Relaxed point defects in ZnTiO3 (R3c)

Each is one defect in a periodic cell, named by the atoms that it adds and removes. Nearby atoms may have rearranged, and its site needn't be the most stable one. Unless it was free, the lattice is the bulk crystal's, which may come from another functional.

One Zn vacancy (O48Ti16Zn15, net moment 1.4 μB), relaxed in r2SCAN:
79
Lattice="5.0826 8.8034 0 5.0826 -8.8034 0 0 5.8689 -9.1681" pbc="T T T"
Zn 5.078 5.895 -9.106
Zn 2.566 10.261 -9.106
Zn 7.603 10.254 -9.106
Ti 5.083 2.934 -8.419
Ti 2.411 7.274 -8.427
Ti 7.743 7.254 -8.427
Ti 5.094 11.882 -8.427
O 5.984 7.127 -7.564
O 3.18 8.861 -7.564
O 6.084 10.423 -7.564
O 3.191 0.031 -7.54
O 6.065 1.617 -7.546
O 3.45 2.743 -7.546
O 8.543 2.748 -7.54
O 5.733 4.444 -7.546
O 3.514 6.024 -7.54
O 5.993 -1.609 -7.433
O 0.693 4.418 -7.433
O 8.562 5.994 -7.433
Zn 5.083 8.803 -6.996
Zn 5.064 0.039 -6.806
Zn 2.584 4.399 -6.806
Zn 7.6 4.366 -6.806
Ti 5.083 -2.934 -6.172
Ti 2.503 1.449 -6.125
Ti 7.659 1.443 -6.125
Ti 5.086 5.912 -6.125
O 4.18 1.277 -5.273
O 6.969 2.981 -5.273
O 4.099 4.545 -5.273
O 4.438 -1.42 -5.231
O 6.656 0.152 -5.237
O 1.886 2.963 -5.237
O 9.176 4.553 -5.231
O 1.634 5.67 -5.231
O 6.705 5.688 -5.237
O 4.42 7.392 -5.242
O 6.636 8.935 -5.242
O 4.192 10.083 -5.242
Zn 5.083 2.934 -4.553
Zn 5.08 -5.855 -4.549
Zn 2.555 -1.472 -4.549
Zn 7.613 -1.477 -4.549
Ti 5.083 -0.021 -3.821
Ti 2.523 4.412 -3.821
Ti 7.642 4.413 -3.821
Ti 5.083 8.803 -3.813
O 5.985 -4.584 -2.952
O 3.203 -2.891 -2.952
O 6.06 -1.328 -2.952
O 3.437 -0.186 -2.972
O 5.745 1.514 -2.983
O 3.521 3.071 -2.983
O 8.608 3.07 -2.972
O 5.982 4.218 -2.983
O 3.203 5.92 -2.972
O 8.524 -0.19 -2.949
O 0.656 1.517 -2.949
O 6.068 7.477 -2.949
Zn 5.083 -2.934 -2.226
Zn 2.551 1.478 -2.238
Zn 7.61 1.471 -2.238
Zn 5.087 5.855 -2.238
Ti 5.052 -5.914 -1.51
Ti 7.678 -1.471 -1.51
Ti 2.517 -1.418 -1.51
Ti 5.083 2.934 -1.527
O 4.407 -4.344 -0.673
O 6.641 -2.815 -0.673
O 4.2 -1.645 -0.673
O 6.975 0.041 -0.651
O 2.001 0.078 -0.664
O 4.121 1.618 -0.675
O 9.097 1.694 -0.664
O 1.63 2.743 -0.651
O 6.704 2.76 -0.675
O 4.423 4.426 -0.675
O 6.643 6.02 -0.651
O 4.15 7.031 -0.664
